Relaxed structures: amorphous Co48Fe40P12

A learned potential made each cell by melting and quenching, and DFT then relaxed it at 0 K.

A cell of the glass, with its volume free (Co48Fe40P12), relaxed in r2SCAN:
100
Lattice="10.4503 0 0 0 10.4503 0 0 0 10.4503" pbc="T T T"
Fe 1.583 0.259 0.223
Fe 7.792 1.595 0.245
Fe 5.968 6.097 0.32
P 3.094 8.839 0.27
Co 6.793 3.85 0.454
Co 1.992 4.619 0.503
Fe 5.389 1.549 1.011
P 3.098 1.816 1.104
P 3.908 5.397 1.213
Co 9.611 7.444 1.167
Fe 6.057 9.414 1.164
Co 10.264 5.083 1.427
Co 0.954 2.749 1.465
Co 9.002 3.047 1.578
Fe 1.739 6.788 1.623
Fe 4.373 7.486 1.595
P 8.318 9.16 1.904
Co 3.625 10.096 1.936
Fe 9.922 0.698 1.979
Co 7.951 5.229 2.027
Co 7.071 7.333 2.234
Fe 1.121 9.203 2.166
Co 7.443 0.707 2.39
Co 3.538 3.603 2.428
Co 6.297 3.047 2.618
Fe 5.701 5.383 2.812
Fe 1.837 1.103 2.993
P 5.517 10.344 3.143
P 10.128 6.473 3.169
P 3.077 8.218 3.182
Co 1.226 4.815 3.368
Fe 4.177 1.565 3.504
Co 9.546 8.481 3.506
P 8.226 2.383 3.587
Fe 3.331 5.898 3.605
Co 10.444 2.435 3.671
Fe 5.37 7.813 3.828
Fe 9.226 4.478 3.898
Co 7.26 9.206 4.107
Co 8.997 0.397 4.368
Co 2.387 3.086 4.441
Fe 1.395 7.5 4.452
P 0.507 9.839 4.463
Fe 2.827 9.975 4.531
Fe 4.752 3.692 4.599
Fe 7.734 6.486 4.567
Co 7.059 4.152 4.731
Fe 6.415 1.529 4.796
Co 5.084 5.961 5.246
Fe 5.151 9.914 5.337
Co 1.079 1.289 5.545
Fe 0.412 3.792 5.568
Co 10.253 6.195 5.554
Co 2.414 5.359 5.786
Fe 3.571 7.838 5.78
Fe 9.063 8.433 5.812
Fe 3.838 1.743 5.916
Fe 8.716 2.275 5.905
Co 6.517 7.804 6.167
Co 7.393 10.278 6.307
Co 8.695 4.521 6.453
Co 1.292 9.117 6.467
Co 9.741 0.204 6.618
Co 6.388 2.995 6.798
Co 4.277 4.305 6.787
P 3.414 10.104 6.812
Co 6.618 5.421 6.858
Co 2.094 3.115 6.972
Co 5.609 0.862 7.383
Co 1.934 6.87 7.46
Co 5.243 9.032 7.642
Co 10.309 2.417 7.74
Fe 0.255 4.955 7.695
Co 4.364 6.624 7.683
Co 8.617 6.607 7.752
Fe 1.841 0.899 7.899
P 0.017 7.796 7.904
Fe 8.205 8.956 8.123
Co 8.288 1.047 8.3
Fe 4.013 2.516 8.261
Fe 8.238 3.49 8.638
Fe 2.614 4.739 8.593
P 6.505 6.935 8.561
Co 2.718 8.978 8.556
Co 0.091 9.94 8.604
Fe 5.6 4.578 8.819
Co 6.09 2.229 9.22
Fe 6.508 10.259 9.391
Co 1.992 2.537 9.589
Fe 4.081 0.363 9.708
Co 0.49 6.183 9.692
Co 5.024 8.199 9.734
Fe 3.043 6.71 9.82
Co 10.399 3.902 9.875
Fe 10.113 1.612 10.004
Fe 8.52 5.632 10.104
Fe 0.847 8.367 10.194
Co 7.583 7.948 10.266
Co 4.246 3.536 10.441
Fe 9.099 9.858 10.391

A cell of the glass, with its volume free (Co48Fe40P12), relaxed in r2SCAN:
100
Lattice="10.4382 0 0 0 10.4382 0 0 0 10.4382" pbc="T T T"
P 1.018 2.043 0.025
Co 7.686 0.834 0.08
Fe 9.23 9.146 0.192
Co 4.921 3.146 0.392
Co 6.132 5.161 0.361
Fe 1.345 9.847 0.366
Fe 3.292 1.304 0.601
Co 4.317 9.484 0.609
Fe 7.589 3.08 0.797
P 9.648 6.095 0.887
Fe 2.688 7.722 1.045
Fe 3.915 5.521 1.059
Fe 9.684 1.3 1.333
Co 9.955 3.813 1.389
Co 1.522 5.648 1.488
Co 5.804 7.357 1.458
Fe 6.788 9.58 1.55
Co 5.559 1.267 1.572
Fe 0.24 8.022 1.748
Co 7.824 5.293 1.813
Co 8.284 7.634 2.062
Co 3.545 3.48 2.241
Fe 1.563 1.8 2.25
Co 2.692 9.806 2.369
P 8.779 9.842 2.603
Fe 6.04 3.37 2.659
Co 7.722 1.361 2.765
Co 0.481 10.126 2.878
Co 5.4 5.568 3.043
P 0.994 4.195 3.114
Co 4.022 7.609 3.139
Co 5.077 9.749 3.148
P 8.349 3.579 3.168
Fe 10.026 5.958 3.247
Fe 3.804 1.384 3.269
Co 10.137 2.326 3.606
Fe 3.056 5.453 3.564
Co 6.442 7.831 3.613
Fe 1.423 7.508 3.676
Fe 7.765 5.948 4.101
Co 9.359 8.268 4.084
P 6.096 1.569 4.379
Co 2.214 3.081 4.425
Co 7.306 9.923 4.435
P 3.065 9.244 4.479
Co 1.855 0.709 4.626
Fe 4.559 3.437 4.669
Fe 9.704 0.283 4.849
Co 6.76 3.975 5.091
Co 9.225 4.295 5.141
Co 8.146 1.992 5.24
Co 1.099 5.196 5.309
Co 4.463 0.476 5.353
Fe 5.43 6.129 5.414
Co 2.957 7.197 5.462
Co 0.865 8.888 5.538
Fe 5.119 8.598 5.644
Co 9.758 6.715 5.703
Co 7.445 7.778 5.707
P 3.242 4.974 5.825
Fe 0.278 2.653 5.935
Co 9.082 9.107 6.441
Fe 2.905 2.213 6.462
Co 7.691 5.638 6.624
P 0.982 0.511 6.747
Co 5.923 2.11 6.727
Fe 6.793 10.255 6.687
Fe 2.814 9.247 6.855
Fe 5.027 4.241 7.061
Co 9.313 0.982 7.189
Fe 8.07 3.415 7.228
Fe 1.279 6.96 7.254
Fe 10.12 4.823 7.395
P 4.384 0.67 7.485
Fe 4.01 6.805 7.582
Fe 2.248 4.512 7.806
Co 6.547 7.895 7.757
Fe 8.99 7.22 8.016
Fe 1.004 2.487 8.239
Fe 0.397 9.171 8.211
P 7.529 1.388 8.347
Co 4.651 9.192 8.373
Fe 6.41 5.707 8.507
Co 8.149 9.583 8.631
Co 3.907 2.543 8.663
Fe 2.449 0.456 8.84
Co 6.442 3.256 9.049
Co 4.332 4.793 9.215
Co 2.574 8.428 9.163
Co 10.134 0.57 9.427
Fe 9.225 2.762 9.413
Fe 8.517 5.054 9.488
Co 2.438 6.116 9.541
Fe 5.405 0.862 9.604
Fe 0.516 4.638 9.728
Co 4.796 7.172 9.798
Fe 0.392 7.312 9.782
P 6.283 9.001 9.845
Co 7.642 7.257 10.124
Co 2.554 3.655 10.383

A cell of the glass, with its volume free (Co48Fe40P12), relaxed in r2SCAN:
100
Lattice="10.4609 0 0 0 10.4609 0 0 0 10.4609" pbc="T T T"
Fe 3.011 1.27 0.041
Co 1.106 3.231 0.043
Co 5.591 0.677 0.109
Co 0.082 5.356 0.273
Co 1.509 7.484 0.369
Co 3.942 6.949 0.523
Fe 9.097 7.277 0.63
Fe 9.85 9.536 0.659
Fe 6.859 2.806 0.837
Fe 7.946 5.107 0.888
Fe 7.458 9.162 1.016
Fe 0.083 1.451 1.131
Co 1.644 9.975 1.105
P 2.99 3.602 1.196
Fe 5.024 4.998 1.192
Fe 5.207 8.585 1.612
Co 9.179 3.231 1.652
Fe 2.107 5.725 1.867
Co 3.908 0.099 2.041
Fe 8.348 0.777 2.11
P 6.178 0.297 2.232
Fe 4.782 2.399 2.194
Co 2.961 8.252 2.218
Co 2.101 1.765 2.255
Fe 6.97 6.744 2.302
Co 0.86 3.784 2.569
Co 9.856 6.02 2.554
Co 0.678 8.066 2.596
Fe 8.92 8.555 2.893
Co 10.395 0.164 3.013
Co 7.019 2.386 3.322
P 8.195 4.402 3.252
Fe 4.155 6.498 3.335
Fe 5.883 4.668 3.397
Co 2.039 10.069 3.457
Fe 3.203 3.818 3.568
Co 6.599 8.722 3.568
Co 9.308 2.387 3.969
Co 3.593 1.286 4.135
Co 1.903 5.721 4.247
Fe 4.319 9.054 4.228
Co 5.794 0.527 4.34
Co 8.174 0.103 4.412
Fe 8.137 6.358 4.384
Fe 1.17 1.948 4.528
Fe 10.236 4.628 4.51
Co 2.154 8.038 4.613
Co 5.232 2.776 4.878
Fe 10.399 7.218 4.892
Fe 5.886 6.877 5.092
P 8.307 8.445 5.148
Co 0.146 9.615 5.141
Fe 7.127 4.423 5.498
Co 4.271 4.801 5.455
Co 2.565 10.375 5.665
P 9.54 1.064 5.767
Co 1.597 4.027 6.031
Co 6.278 9.251 5.985
Fe 7.207 1.787 6.101
Co 3.667 6.971 6.065
Fe 3.169 2.414 6.176
Co 9.86 3.174 6.316
Co 4.873 0.804 6.573
Co 9.41 5.601 6.573
Co 1.351 6.298 6.611
P 4.144 9.095 6.709
Co 7.623 7.145 6.826
Co 8.467 9.765 6.823
Fe 1.059 1.158 6.942
Fe 1.627 8.604 6.87
Co 5.761 5.633 7.236
Fe 5.359 3.332 7.286
Co 9.902 7.947 7.454
Fe 8.004 3.953 7.623
Co 3.259 4.868 7.61
Co 8.925 1.456 7.946
Co 5.422 7.913 8.027
Fe 6.649 0.038 8.139
Fe 2.885 0.065 8.145
Co 0.589 4.708 8.339
P 0.174 2.688 8.379
Fe 2.492 2.766 8.517
Fe 3.044 7.357 8.517
P 4.643 1.455 8.674
P 9.52 9.877 8.731
P 0.711 6.81 8.848
Co 6.81 2.252 8.914
Fe 8.723 6.023 8.938
Co 7.915 8.376 9.01
P 4.686 5.711 9.203
Fe 1.24 9.135 9.194
Co 0.635 0.859 9.422
Co 6.633 4.619 9.464
Fe 8.969 3.422 9.792
P 5.869 9.061 9.824
Fe 4.636 3.259 9.979
Co 2.606 5.111 9.958
Fe 3.567 9.25 10.238
Co 8.386 0.917 10.255
Fe 6.52 6.863 10.328

A cell of the glass, with its volume free (Co48Fe40P12), relaxed in r2SCAN:
100
Lattice="10.4585 0 0 0 10.4585 0 0 0 10.4585" pbc="T T T"
Co 10.378 1.576 0.099
Co 1.057 3.65 0.079
Fe 4.201 10.254 0.093
Fe 6.189 8.614 0.367
Co 2.544 1.661 0.462
Co 8.333 7.478 0.707
P 3.944 6.283 0.79
Co 10.29 5.682 0.91
Fe 5.062 2.164 1.026
Fe 0.318 7.988 0.996
Fe 2.665 8.385 1.049
Co 8.449 10.259 0.986
Co 9.366 3.449 1.441
Co 1.012 10.34 1.442
Co 6.792 3.931 1.521
P 7.496 1.871 1.818
P 8.259 5.504 1.838
Fe 1.933 5.163 1.901
Fe 5.963 0.139 1.976
Fe 3.365 0.288 2.333
Co 1.068 2.546 2.278
P 3.235 2.778 2.259
Fe 4.587 4.531 2.272
Fe 6.003 6.513 2.263
Co 4.736 8.716 2.355
Fe 7.323 8.585 2.63
Fe 9.657 1.29 2.67
Co 3.437 6.908 2.868
Co 9.745 9.36 2.94
Co 9.883 7.035 3.011
Co 1.614 8.414 3.113
Fe 10.08 4.528 3.496
Fe 5.661 2.196 3.618
Co 1.122 0.248 3.745
Co 7.751 0.322 3.663
Co 7.821 6.381 3.872
Fe 8.167 3.017 3.983
Co 2.061 3.994 4.076
Co 6.088 4.749 4.158
Fe 2.997 1.681 4.259
Fe 1.276 6.223 4.337
P 3.95 5.518 4.371
Co 5.549 10.135 4.362
Fe 5.589 7.579 4.517
Fe 3.306 9.526 4.497
Co 0.357 2.338 4.649
Fe 8.427 8.544 4.76
Co 4.25 3.46 5.206
Co 0.461 8.629 5.216
Co 3.035 7.368 5.302
Fe 9.57 0.263 5.386
Co 9.657 6.531 5.445
P 7.004 1.328 5.51
Co 8.042 4.838 5.589
Fe 2.009 0.523 6.012
Fe 0.21 4.348 6.079
Fe 6.289 3.374 6.229
Co 2.667 5.144 6.242
Co 8.723 2.511 6.343
Co 2.246 2.856 6.322
Fe 4.995 5.876 6.407
Fe 7.288 7.084 6.362
Fe 4.459 1.188 6.49
Fe 4.689 8.764 6.494
Fe 7.031 9.66 6.557
P 2.106 8.78 6.7
P 0.26 1.828 6.908
Fe 0.928 6.644 7.1
Fe 9.402 8.517 7.192
Co 9.088 5.494 7.634
Co 4.31 3.554 7.696
Co 3.252 7.167 7.729
Co 0.565 10.209 7.67
Co 6.672 1.536 7.802
Co 6.59 5.145 7.943
P 7.922 3.448 8.13
Co 5.809 7.544 8.19
Co 3.175 10.021 8.197
Co 2.098 4.412 8.339
Fe 8.902 0.771 8.428
Co 10.06 3.171 8.505
Co 5.51 9.878 8.469
Fe 2.1 2.038 8.564
P 7.795 6.853 8.846
Co 4.325 5.556 8.922
Fe 1.568 8.356 9.03
Fe 7.802 9.106 9.033
Co 4.417 1.659 9.067
P 0.178 5.172 9.116
Co 9.93 7.235 9.285
Fe 5.947 3.556 9.616
Co 4.128 7.99 9.74
P 1.618 0.061 9.761
Co 9.989 9.57 9.836
Co 8.338 4.934 9.999
Fe 1.961 6.237 10.023
Fe 6.56 0.677 10.105
Co 8.083 2.4 10.13
Fe 3.474 3.889 10.357
Fe 6.133 6.008 10.387
